Relaxed structures: Zn0.4375Cd0.5625Se/Zn0.125Cd0.25Mg0.625S0.125Se0.875 on InP(001)

Each layer is strained to the substrate's lattice, and an alloy is one quasirandom cell.

A superlattice of the two layers (Cd21Mg15S3Se45Zn12), relaxed in r2SCAN:
96
Lattice="8.3226 0 0 0 8.3226 0 0 0 35.6135" pbc="T T T"
Zn 0.035 8.257 0.629
Zn 0.032 4.216 0.665
Cd 4.125 8.308 0.73
Cd 4.123 4.163 0.793
Se 6.389 4.182 2.123
Se 6.378 8.302 2.062
Se 1.942 0.071 2.183
Se 1.924 4.081 2.241
Zn 1.998 2.05 3.636
Cd 6.315 2.055 3.675
Cd 2.023 6.263 3.724
Cd 6.318 6.27 3.715
Se 4.034 2.073 5.023
Se 0.127 1.955 5.22
Se 4.172 6.237 5.224
Se 0.004 6.354 5.396
Cd 4.11 0.061 6.746
Cd 0.036 4.099 6.732
Cd 4.101 4.087 6.739
Zn 0.037 0.045 6.767
Se 6.353 0.128 8.16
Se 1.956 0.005 8.292
Se 6.244 4.046 8.269
Se 2.054 4.16 8.398
Zn 2.011 2.055 9.673
Zn 6.321 2.056 9.667
Zn 2.007 6.271 9.68
Cd 6.327 6.279 9.671
Se 4.166 2.038 10.864
Se 4.05 6.271 10.999
Se 0.005 2.074 11.127
Se 0.124 6.252 11.26
Zn 0.036 4.12 12.548
Cd 4.111 4.105 12.469
Zn 0.037 0.046 12.562
Cd 4.111 0.048 12.559
Se 6.339 0.017 13.943
Se 6.322 4.152 13.901
Se 1.991 4.029 14.039
Se 1.973 0.143 14.079
Cd 6.226 2.1 15.548
Cd 2.075 6.234 15.478
Cd 6.252 6.231 15.504
Zn 2.052 2.102 15.562
Se 0.09 2.099 17.017
Se 4.035 2.106 17.045
Se 0.009 6.241 17.08
Se 4.155 6.235 17.095
Mg 4.127 0.01 18.537
Cd 0.027 0.025 18.629
Mg 4.116 4.171 18.592
Cd 0.03 4.153 18.652
Se 6.177 4.24 20.117
Se 6.164 8.269 20.08
Se 2.135 4.201 20.22
Se 2.157 8.307 20.161
Mg 2.082 2.069 21.602
Cd 6.214 2.082 21.614
Mg 2.028 6.284 21.713
Mg 6.301 6.271 21.675
Se 0.045 1.987 23.122
Se 4.084 2.096 23.146
Se 4.178 6.232 23.105
S 8.313 6.358 23.105
Mg 4.167 8.32 24.546
Zn 8.313 8.275 24.511
Cd 0.033 4.221 24.555
Mg 4.108 4.169 24.594
Se 2.019 8.302 25.919
Se 6.301 0.045 25.959
S 2.135 4.169 26.011
Se 6.188 4.11 26.058
Mg 2.105 2.116 27.341
Zn 6.226 2.052 27.412
Mg 2.117 6.195 27.361
Mg 6.225 6.264 27.429
Se 8.286 2.077 28.738
Se 0.03 6.231 28.776
Se 4.208 2.059 28.858
Se 4.149 6.25 28.9
Cd 0.02 0.003 30.349
Cd 0.002 4.143 30.355
Mg 4.182 4.157 30.368
Mg 4.169 8.314 30.4
Se 2.126 4.169 31.902
Se 6.218 4.25 31.905
Se 6.231 8.226 31.909
Se 2.119 8.306 31.934
Mg 2.044 2.088 33.355
Cd 6.293 2.079 33.378
Mg 1.996 6.226 33.427
Mg 6.363 6.234 33.51
Se 4.102 2.094 34.808
Se 4.151 6.216 34.773
Se 0.068 2.089 34.972
S 0.051 6.229 34.959
